Relaxed structures: InAs/In0.8125Al0.125Ga0.0625As on InP(001)

Each layer is strained to the substrate's lattice, and an alloy is one quasirandom cell.

A superlattice of the two layers (Al4As48GaIn43), relaxed in r2SCAN:
96
Lattice="8.3226 0 0 0 8.3226 0 0 0 37.322" pbc="T T T"
In 8.307 8.3 0.74
In 4.177 4.183 0.805
In 8.306 4.182 0.79
In 4.176 8.301 0.792
As 2.066 8.3 2.333
As 2.076 4.184 2.355
As 6.246 4.162 2.39
As 6.256 8.321 2.367
In 2.076 2.075 3.907
In 6.246 2.074 3.951
In 2.076 6.247 3.951
In 6.246 6.247 3.955
As 0.012 2.079 5.515
As 4.149 2.078 5.509
As 0.001 6.243 5.533
As 4.16 6.244 5.526
In 0.002 0.004 7.101
In 4.158 0.004 7.1
In 0.002 4.157 7.101
In 4.158 4.157 7.099
As 2.08 0 8.68
As 6.242 0.001 8.676
As 2.079 4.16 8.684
As 6.243 4.159 8.681
In 2.076 2.077 10.26
In 6.246 2.077 10.26
In 2.076 6.245 10.26
In 6.246 6.245 10.261
As 0.001 2.067 11.848
As 4.16 2.076 11.828
As 4.159 6.246 11.833
As 0.002 6.255 11.853
In 4.157 0.003 13.414
In 0.005 4.158 13.411
In 4.157 4.158 13.399
In 0.004 0.003 13.46
As 2.105 0.013 15.032
As 6.218 0.003 15.015
As 2.087 4.147 14.987
As 6.236 4.159 14.969
In 2.11 2.101 16.617
In 6.214 2.102 16.572
In 2.11 6.221 16.568
In 6.213 6.221 16.564
As 8.301 2.081 18.128
As 8.321 6.24 18.091
As 4.186 2.187 18.234
As 4.163 6.135 18.196
Al 4.179 4.178 19.686
In 8.301 4.177 19.681
In 4.181 8.307 19.674
In 8.297 8.305 19.675
As 2.177 4.151 21.115
As 2.077 0.015 21.204
As 6.141 4.263 21.196
As 6.24 8.223 21.286
In 6.227 2.102 22.711
In 2.092 6.222 22.712
Al 6.225 6.223 22.706
In 2.096 2.106 22.757
As 4.264 6.241 24.18
As 8.217 6.228 24.158
As 4.185 2.082 24.32
As 8.301 2.088 24.295
In 4.202 4.207 25.821
In 8.282 4.203 25.818
In 4.199 8.277 25.823
In 8.28 8.276 25.82
As 2.082 4.172 27.33
As 2.088 8.314 27.353
As 6.242 4.263 27.451
As 6.229 8.221 27.472
In 2.107 2.097 28.922
In 6.224 2.094 28.921
In 2.105 6.23 28.918
Ga 6.228 6.227 28.921
As 8.226 6.241 30.339
As 4.265 6.146 30.426
As 8.316 2.077 30.459
As 4.179 2.18 30.547
Al 4.205 4.201 31.955
In 8.282 4.2 31.967
In 4.204 8.286 31.96
In 8.275 8.28 31.969
As 2.186 4.195 33.362
As 6.137 4.267 33.5
As 2.08 8.304 33.466
As 6.237 8.222 33.604
In 2.103 2.115 34.964
In 6.222 2.109 35.014
In 2.101 6.219 35.019
Al 6.221 6.219 35.019
As 0.015 2.104 36.538
As 4.264 6.236 36.505
As 8.222 6.214 36.458
As 4.147 2.087 36.584
